Relaxed structures from a DFT study of interstitial Ge at the 90° Shockley partial in Ge (Fd-3m)

They can include metastable forms and reference structures, such as a clean host or a free molecule. Learned potentials proposed many of the starting structures, and made any amorphous part.

The defect in the dipole's cell (Ge577), relaxed in r2SCAN:
577
Lattice="19.6782 -19.7375 0.0104 21.9969 19.7375 -0.0297 0 0 16.0607" pbc="T T T"
Ge 20.52 -16.856 0.015
Ge 22.799 -16.015 0.014
Ge 15.739 -13.577 0.013
Ge 22.706 -13.556 0.01
Ge 18.058 -12.744 0.014
Ge 24.984 -12.687 0.007
Ge 11.009 -10.311 0.017
Ge 18.024 -10.277 0.01
Ge 24.958 -10.243 0.004
Ge 20.346 -9.455 0.009
Ge 20.374 -6.993 0.01
Ge 27.284 -6.977 -0.002
Ge 8.618 -6.15 0.008
Ge 15.733 -6.166 0.003
Ge 22.697 -6.166 0.007
Ge 29.595 -6.169 0.017
Ge 15.833 -3.695 0.004
Ge 22.795 -3.706 0.01
Ge 29.654 -3.716 0.048
Ge 3.843 -2.879 0.019
Ge 18.204 -2.885 0.004
Ge 25.122 -2.878 0.006
Ge 18.513 -0.431 0.01
Ge 25.386 -0.421 -0.006
Ge 1.171 0.418 0.035
Ge 20.845 0.415 -0.006
Ge 28.155 2.841 -0.008
Ge 35.532 2.788 0.01
Ge 7.679 2.919 -0.005
Ge 21.144 2.868 0.005
Ge 14.357 3.019 0.016
Ge 23.489 3.702 0.006
Ge 37.833 3.693 -0.002
Ge 16.659 3.763 0.003
Ge 30.637 6.085 0.02
Ge 16.723 6.198 0.001
Ge 23.608 6.163 0.001
Ge 32.996 6.917 -0.008
Ge 19.028 7.006 -0.004
Ge 25.95 6.973 0.004
Ge 25.985 9.442 -0.002
Ge 19.053 9.454 -0.005
Ge 14.464 10.265 0.008
Ge 21.357 10.28 -0.009
Ge 28.321 10.25 0.003
Ge 14.441 12.701 0.031
Ge 21.326 12.736 -0.013
Ge 28.297 12.731 -0.009
Ge 23.63 13.562 -0.013
Ge 23.538 16.021 -0.016
Ge 18.918 16.83 -0.017
Ge 3.526 -0.414 0.084
Ge 7.957 0.449 0.071
Ge 30.586 3.584 0.06
Ge 31.972 -2.932 0.159
Ge 13.919 0.641 0.275
Ge 32.607 -0.672 1.026
Ge 11.603 0.65 1.306
Ge 34.936 -0.665 1.837
Ge 11.044 3.004 1.842
Ge 12.201 -6.088 1.944
Ge 12.236 -3.582 1.875
Ge 8.722 7.071 1.937
Ge 17.065 -16.86 2.021
Ge 19.355 -16.016 2.024
Ge 19.245 -13.56 2.018
Ge 26.131 -13.525 1.999
Ge 14.509 -12.806 2.019
Ge 21.546 -12.732 2.015
Ge 14.504 -10.308 2.011
Ge 21.508 -10.276 2.012
Ge 28.383 -10.245 1.982
Ge 16.843 -9.471 2.02
Ge 30.696 -9.492 1.998
Ge 9.842 -9.442 2.025
Ge 23.811 -9.439 2.013
Ge 30.693 -7.073 2.006
Ge 16.875 -6.99 2.023
Ge 23.835 -6.988 2.012
Ge 9.848 -6.932 2.012
Ge 19.219 -6.175 2.02
Ge 26.144 -6.169 2.005
Ge 5.045 -3.692 2.032
Ge 19.32 -3.708 2.025
Ge 26.226 -3.717 2.012
Ge 35.272 -3.067 2.03
Ge 21.665 -2.878 2.016
Ge 28.538 -2.916 2.047
Ge 7.366 -2.829 2.043
Ge 14.678 -2.82 1.988
Ge 28.765 -0.457 1.996
Ge 21.912 -0.419 2.021
Ge 17.483 0.419 2.038
Ge 24.259 0.42 1.996
Ge 39.419 0.417 1.981
Ge 4.275 2.885 2.016
Ge 17.714 2.875 2.014
Ge 24.631 2.868 2.013
Ge 34.177 3.509 2.001
Ge 20.033 3.705 2.013
Ge 27.024 3.668 2.024
Ge 6.517 3.77 1.981
Ge 13.273 3.9 1.996
Ge 34.163 6.036 1.996
Ge 27.117 6.143 2.013
Ge 20.145 6.162 2.006
Ge 13.302 6.306 2.006
Ge 29.484 6.928 2.041
Ge 15.612 7.034 2.006
Ge 22.464 6.995 2.006
Ge 29.507 9.429 2.015
Ge 15.618 9.461 2.009
Ge 22.503 9.456 2.003
Ge 17.912 10.276 2.003
Ge 24.825 10.28 2.002
Ge 17.881 12.717 1.999
Ge 24.803 12.746 1.999
Ge 20.168 13.55 1.997
Ge 27.124 13.577 1.999
Ge 20.074 15.999 1.989
Ge 22.351 16.844 1.99
Ge 22.057 19.308 1.996
Ge 32.988 -6.298 2.09
Ge 32.988 -3.879 2.147
Ge 15.171 -0.388 2.084
Ge 4.689 0.434 2.093
Ge 31.697 2.768 2.123
Ge 7.1 -0.357 2.199
Ge 31.033 0.381 2.481
Ge 11.742 -0.358 3.608
Ge 11.135 -2.767 3.911
Ge 35.914 0.363 3.855
Ge 9.891 3.856 3.863
Ge 9.877 6.279 3.921
Ge 20.525 -16.854 4.032
Ge 22.802 -16.011 4.033
Ge 15.741 -13.584 4.02
Ge 22.698 -13.561 4.024
Ge 18.059 -12.751 4.023
Ge 24.984 -12.728 4.017
Ge 11.011 -10.308 4.026
Ge 18.028 -10.285 4.022
Ge 24.943 -10.285 4.016
Ge 20.349 -9.462 4.02
Ge 27.235 -9.465 3.997
Ge 13.339 -9.435 4.009
Ge 20.378 -7.001 4.02
Ge 27.236 -7.038 4.009
Ge 13.354 -6.93 3.986
Ge 29.547 -6.308 4.008
Ge 22.697 -6.168 4.019
Ge 8.689 -6.059 4.031
Ge 15.714 -6.136 4.029
Ge 29.572 -3.903 4.023
Ge 15.785 -3.654 4.037
Ge 22.795 -3.71 4.017
Ge 8.678 -3.538 4.024
Ge 3.815 -2.891 4.032
Ge 18.175 -2.868 4.034
Ge 25.115 -2.883 4.015
Ge 3.493 -0.426 4.04
Ge 25.334 -0.425 4.005
Ge 38.279 -0.44 3.95
Ge 1.167 0.421 4.018
Ge 27.657 0.377 3.987
Ge 35.516 2.819 3.977
Ge 14.292 2.909 3.982
Ge 21.147 2.873 4.022
Ge 7.627 3.016 4.016
Ge 16.605 3.707 4.016
Ge 23.493 3.709 4.016
Ge 37.832 3.687 3.988
Ge 16.702 6.159 4.012
Ge 23.613 6.174 4.013
Ge 33.002 6.92 4.01
Ge 19.01 6.982 4.012
Ge 25.956 6.993 4.013
Ge 12.165 7.071 4.012
Ge 19.043 9.433 4.009
Ge 12.161 9.489 4.016
Ge 26.001 9.468 4.009
Ge 14.479 10.228 4.03
Ge 21.346 10.268 4.012
Ge 28.34 10.301 4.012
Ge 21.318 12.724 4.007
Ge 28.343 12.794 4.004
Ge 16.746 13.498 4.027
Ge 23.619 13.552 4.005
Ge 23.519 16.009 4
Ge 18.936 16.836 4.002
Ge 36.379 -3.806 4.054
Ge 31.805 -3.012 4.149
Ge 18.469 -0.412 4.096
Ge 14.033 0.446 4.064
Ge 20.826 0.42 4.052
Ge 28.156 2.814 4.051
Ge 30.641 6.092 4.079
Ge 14.473 12.645 4.056
Ge 30.601 3.593 4.151
Ge 8.06 0.628 4.302
Ge 31.198 -0.669 4.707
Ge 10.366 0.641 5.346
Ge 28.907 -0.646 5.803
Ge 34.982 -0.461 5.909
Ge 10.925 2.984 5.872
Ge 17.033 -16.868 6.035
Ge 19.334 -16.03 6.038
Ge 19.232 -13.571 6.036
Ge 26.128 -13.511 6.04
Ge 14.564 -12.744 6.027
Ge 21.536 -12.744 6.034
Ge 14.533 -10.267 6.014
Ge 21.496 -10.288 6.032
Ge 28.389 -10.259 5.999
Ge 16.866 -9.451 6.027
Ge 23.799 -9.46 6.023
Ge 30.69 -9.465 6.032
Ge 9.841 -9.448 6.036
Ge 16.893 -6.982 6.024
Ge 23.816 -7.012 6.026
Ge 30.688 -7.047 6.035
Ge 9.849 -6.943 6.034
Ge 19.234 -6.171 6.027
Ge 26.121 -6.207 6.017
Ge 12.196 -6.096 6.011
Ge 26.176 -3.771 6.023
Ge 5.027 -3.713 6.031
Ge 19.337 -3.71 6.026
Ge 12.223 -3.593 5.987
Ge 28.478 -3.028 6.003
Ge 21.68 -2.876 6.025
Ge 35.188 -2.936 6.009
Ge 7.327 -2.826 6.021
Ge 21.957 -0.422 6.036
Ge 24.282 0.426 6.018
Ge 39.393 0.41 5.973
Ge 4.278 2.897 6.03
Ge 17.696 2.873 6.033
Ge 24.62 2.877 6.026
Ge 13.233 3.745 6
Ge 20.026 3.7 6.027
Ge 26.993 3.69 6.027
Ge 34.331 3.666 6.017
Ge 6.526 3.792 6.044
Ge 34.242 6.14 6.009
Ge 13.269 6.191 6.007
Ge 20.139 6.161 6.024
Ge 27.105 6.159 6.024
Ge 8.736 7.047 5.956
Ge 15.581 6.976 6.023
Ge 22.463 6.987 6.022
Ge 29.457 6.977 6.045
Ge 15.608 9.409 6.031
Ge 22.501 9.448 6.02
Ge 29.497 9.459 6.026
Ge 17.906 10.238 6.022
Ge 24.823 10.269 6.019
Ge 17.889 12.679 6.022
Ge 24.796 12.734 6.013
Ge 20.165 13.551 6.015
Ge 27.116 13.558 6.014
Ge 20.084 16.008 6.014
Ge 22.362 16.849 6.013
Ge 22.072 19.317 5.999
Ge 32.994 -6.29 6.054
Ge 32.971 -3.875 6.09
Ge 14.632 -2.818 6.071
Ge 6.815 -0.387 6.13
Ge 4.514 0.43 6.071
Ge 17.302 0.429 6.106
Ge 32.005 2.805 6.108
Ge 14.882 -0.348 6.209
Ge 32.707 0.402 6.216
Ge 10.235 -0.391 7.623
Ge 10.857 -2.806 7.918
Ge 27.879 0.346 7.873
Ge 36.028 0.363 7.946
Ge 9.893 3.844 7.914
Ge 20.515 -16.857 8.049
Ge 22.795 -16.018 8.046
Ge 15.742 -13.573 8.043
Ge 22.702 -13.561 8.042
Ge 18.06 -12.742 8.045
Ge 24.98 -12.693 8.038
Ge 11.014 -10.304 8.044
Ge 18.026 -10.275 8.041
Ge 24.952 -10.252 8.034
Ge 13.35 -9.461 8.025
Ge 20.348 -9.454 8.04
Ge 27.253 -9.434 8.008
Ge 13.381 -6.972 8.002
Ge 20.376 -6.991 8.04
Ge 27.273 -6.995 8.022
Ge 15.735 -6.164 8.034
Ge 22.699 -6.166 8.036
Ge 29.582 -6.202 8.039
Ge 8.619 -6.149 8.041
Ge 29.624 -3.762 8.03
Ge 36.337 -3.787 8.004
Ge 8.536 -3.672 8.03
Ge 15.834 -3.694 8.036
Ge 22.797 -3.704 8.037
Ge 18.205 -2.882 8.037
Ge 25.125 -2.876 8.025
Ge 18.512 -0.429 8.044
Ge 25.47 -0.429 7.96
Ge 38.344 -0.438 7.999
Ge 20.844 0.416 8.028
Ge 28.199 2.811 7.985
Ge 35.537 2.806 8.021
Ge 7.678 2.917 8.027
Ge 21.144 2.869 8.036
Ge 14.355 3.02 8.05
Ge 30.614 3.599 8.035
Ge 23.49 3.702 8.036
Ge 37.837 3.698 8.025
Ge 16.657 3.765 8.039
Ge 30.65 6.094 8.019
Ge 16.721 6.201 8.039
Ge 23.607 6.163 8.033
Ge 9.868 6.266 7.967
Ge 33.004 6.928 8.014
Ge 12.166 7.043 8.01
Ge 19.026 7.005 8.034
Ge 25.95 6.974 8.035
Ge 25.985 9.443 8.03
Ge 12.162 9.465 8.017
Ge 19.053 9.452 8.036
Ge 14.473 10.23 8.033
Ge 21.355 10.282 8.027
Ge 28.321 10.253 8.043
Ge 14.459 12.652 8.043
Ge 21.325 12.739 8.025
Ge 28.297 12.733 8.029
Ge 16.732 13.511 8.009
Ge 23.63 13.564 8.023
Ge 23.539 16.023 8.023
Ge 18.912 16.834 8.011
Ge 31.942 -3.022 8.115
Ge 3.844 -2.879 8.055
Ge 3.517 -0.414 8.119
Ge 1.158 0.416 8.073
Ge 7.958 0.448 8.103
Ge 13.918 0.642 8.309
Ge 32.484 -0.646 8.388
Ge 11.602 0.651 9.34
Ge 34.713 -0.62 9.769
Ge 12.236 -3.584 9.907
Ge 11.043 3.004 9.875
Ge 26.13 -13.525 10.031
Ge 14.507 -12.808 10.048
Ge 21.544 -12.733 10.047
Ge 14.505 -10.31 10.041
Ge 21.509 -10.276 10.044
Ge 28.379 -10.246 10.013
Ge 30.688 -9.486 10.036
Ge 23.812 -9.438 10.043
Ge 30.683 -7.066 10.04
Ge 23.838 -6.988 10.042
Ge 9.849 -6.937 10.043
Ge 26.148 -6.168 10.03
Ge 12.201 -6.091 9.975
Ge 26.232 -3.716 10.03
Ge 35.218 -3.006 10.022
Ge 21.675 -2.877 10.045
Ge 28.545 -2.92 10.036
Ge 14.678 -2.821 10.02
Ge 28.769 -0.472 9.978
Ge 21.951 -0.421 10.032
Ge 31.058 0.33 9.999
Ge 24.319 0.407 9.981
Ge 39.382 0.412 10.027
Ge 4.273 2.886 10.048
Ge 17.715 2.877 10.048
Ge 24.649 2.859 10.03
Ge 34.172 3.509 10.009
Ge 27.045 3.644 10.018
Ge 20.035 3.703 10.045
Ge 6.516 3.77 10.013
Ge 13.272 3.901 10.03
Ge 34.162 6.033 10.016
Ge 27.129 6.124 10.029
Ge 20.146 6.16 10.04
Ge 13.301 6.307 10.042
Ge 15.61 7.039 10.046
Ge 22.465 6.994 10.038
Ge 8.72 7.07 9.97
Ge 29.514 9.408 10.046
Ge 22.504 9.455 10.036
Ge 17.907 10.284 10.038
Ge 24.826 10.278 10.035
Ge 17.871 12.729 10.035
Ge 24.804 12.745 10.033
Ge 20.159 13.558 10.031
Ge 27.124 13.577 10.035
Ge 20.061 16.009 10.023
Ge 22.341 16.847 10.024
Ge 22.032 19.309 10.034
Ge 17.054 -16.862 10.054
Ge 19.347 -16.018 10.057
Ge 19.241 -13.561 10.05
Ge 16.843 -9.471 10.051
Ge 9.844 -9.449 10.055
Ge 16.877 -6.99 10.054
Ge 32.992 -6.343 10.077
Ge 19.222 -6.175 10.05
Ge 32.994 -3.946 10.1
Ge 5.046 -3.691 10.068
Ge 19.327 -3.707 10.056
Ge 7.366 -2.829 10.076
Ge 15.172 -0.389 10.116
Ge 4.687 0.435 10.124
Ge 17.483 0.42 10.072
Ge 31.703 2.731 10.068
Ge 29.499 6.896 10.063
Ge 15.615 9.466 10.054
Ge 7.098 -0.356 10.231
Ge 11.742 -0.359 11.64
Ge 32.452 -0.571 11.741
Ge 11.135 -2.769 11.942
Ge 35.785 0.337 11.865
Ge 9.891 3.859 11.895
Ge 24.989 -12.717 12.048
Ge 24.954 -10.269 12.047
Ge 13.336 -9.443 12.039
Ge 27.248 -9.44 12.028
Ge 27.261 -7.004 12.039
Ge 13.353 -6.936 12.017
Ge 22.702 -6.166 12.049
Ge 29.569 -6.23 12.044
Ge 29.613 -3.799 12.039
Ge 22.807 -3.709 12.048
Ge 25.134 -2.883 12.044
Ge 25.352 -0.425 12.019
Ge 38.21 -0.425 11.999
Ge 1.161 0.423 12.045
Ge 27.674 0.395 11.978
Ge 35.482 2.807 12
Ge 14.293 2.908 12.013
Ge 21.157 2.868 12.048
Ge 7.628 3.018 12.047
Ge 16.604 3.71 12.05
Ge 23.505 3.699 12.036
Ge 37.808 3.671 12.021
Ge 16.7 6.164 12.049
Ge 23.62 6.165 12.038
Ge 9.878 6.283 11.953
Ge 33.001 6.9 12.036
Ge 19.01 6.983 12.043
Ge 25.967 6.977 12.033
Ge 12.164 7.08 12.045
Ge 19.041 9.435 12.039
Ge 26.006 9.456 12.035
Ge 21.344 10.27 12.042
Ge 28.347 10.284 12.041
Ge 21.313 12.727 12.037
Ge 28.346 12.783 12.035
Ge 16.724 13.54 12.048
Ge 23.616 13.553 12.036
Ge 23.514 16.01 12.03
Ge 18.916 16.86 12.029
Ge 20.523 -16.851 12.063
Ge 22.801 -16.006 12.064
Ge 15.731 -13.597 12.051
Ge 22.702 -13.554 12.055
Ge 18.052 -12.757 12.055
Ge 11.009 -10.322 12.057
Ge 18.026 -10.289 12.053
Ge 20.348 -9.463 12.051
Ge 20.381 -7.001 12.051
Ge 8.689 -6.064 12.061
Ge 15.714 -6.139 12.059
Ge 36.341 -3.75 12.06
Ge 15.787 -3.656 12.067
Ge 8.678 -3.541 12.055
Ge 31.888 -2.982 12.071
Ge 3.811 -2.889 12.062
Ge 18.18 -2.87 12.063
Ge 3.488 -0.424 12.069
Ge 18.485 -0.415 12.12
Ge 14.034 0.445 12.095
Ge 20.852 0.414 12.069
Ge 28.155 2.819 12.07
Ge 30.656 6.027 12.102
Ge 12.159 9.5 12.05
Ge 14.471 10.259 12.07
Ge 14.452 12.683 12.095
Ge 30.617 3.497 12.152
Ge 8.063 0.63 12.332
Ge 10.368 0.642 13.376
Ge 30.996 -0.359 13.604
Ge 10.926 2.985 13.902
Ge 14.527 -10.278 14.046
Ge 28.393 -10.246 14.03
Ge 12.195 -6.101 14.041
Ge 12.223 -3.596 14.016
Ge 7.327 -2.826 14.049
Ge 28.644 -0.569 13.995
Ge 34.846 -0.46 13.989
Ge 24.296 0.423 14.045
Ge 39.391 0.408 13.994
Ge 13.235 3.747 14.029
Ge 34.225 6.12 14.045
Ge 13.27 6.192 14.035
Ge 20.143 6.158 14.05
Ge 22.468 6.982 14.047
Ge 8.739 7.057 13.987
Ge 22.503 9.445 14.045
Ge 17.901 10.25 14.045
Ge 24.826 10.263 14.044
Ge 17.877 12.692 14.036
Ge 24.797 12.73 14.039
Ge 20.158 13.554 14.042
Ge 27.116 13.556 14.039
Ge 20.071 16.011 14.034
Ge 22.353 16.85 14.039
Ge 22.071 19.319 14.028
Ge 17.027 -16.871 14.066
Ge 19.329 -16.03 14.068
Ge 19.232 -13.57 14.066
Ge 26.131 -13.505 14.07
Ge 14.553 -12.76 14.059
Ge 21.537 -12.741 14.064
Ge 21.5 -10.284 14.062
Ge 9.842 -9.459 14.066
Ge 16.86 -9.457 14.057
Ge 23.804 -9.452 14.054
Ge 30.689 -9.442 14.061
Ge 9.848 -6.95 14.064
Ge 16.891 -6.987 14.054
Ge 23.824 -7.004 14.058
Ge 30.686 -7.017 14.068
Ge 19.232 -6.174 14.056
Ge 26.132 -6.194 14.052
Ge 32.975 -6.223 14.104
Ge 26.196 -3.756 14.063
Ge 32.951 -3.789 14.124
Ge 5.027 -3.714 14.057
Ge 19.339 -3.712 14.056
Ge 28.512 -3.008 14.059
Ge 21.686 -2.878 14.055
Ge 35.183 -2.919 14.059
Ge 14.632 -2.82 14.1
Ge 21.967 -0.425 14.063
Ge 4.517 0.433 14.096
Ge 17.311 0.425 14.13
Ge 4.281 2.901 14.059
Ge 17.701 2.869 14.059
Ge 24.619 2.874 14.056
Ge 34.325 3.638 14.054
Ge 20.032 3.696 14.052
Ge 26.99 3.685 14.056
Ge 6.528 3.797 14.074
Ge 27.108 6.153 14.054
Ge 29.47 6.937 14.07
Ge 15.578 6.991 14.056
Ge 15.6 9.431 14.067
Ge 29.503 9.431 14.053
Ge 6.817 -0.386 14.156
Ge 14.887 -0.35 14.235
Ge 31.978 2.787 14.214
Ge 32.725 0.461 14.959
Ge 10.234 -0.391 15.651
Ge 10.857 -2.806 15.947
Ge 9.894 3.846 15.942
Ge 27.26 -9.42 16.039
Ge 13.379 -6.975 16.032
Ge 36.346 -3.802 16.036
Ge 38.368 -0.442 16.026
Ge 36.053 0.346 15.966
Ge 27.738 0.4 16.039
Ge 9.87 6.269 15.995
Ge 12.168 7.046 16.035
Ge 12.164 9.469 16.04
Ge 16.735 13.503 16.037
Ge 13.346 -9.466 16.056
Ge 8.536 -3.672 16.058
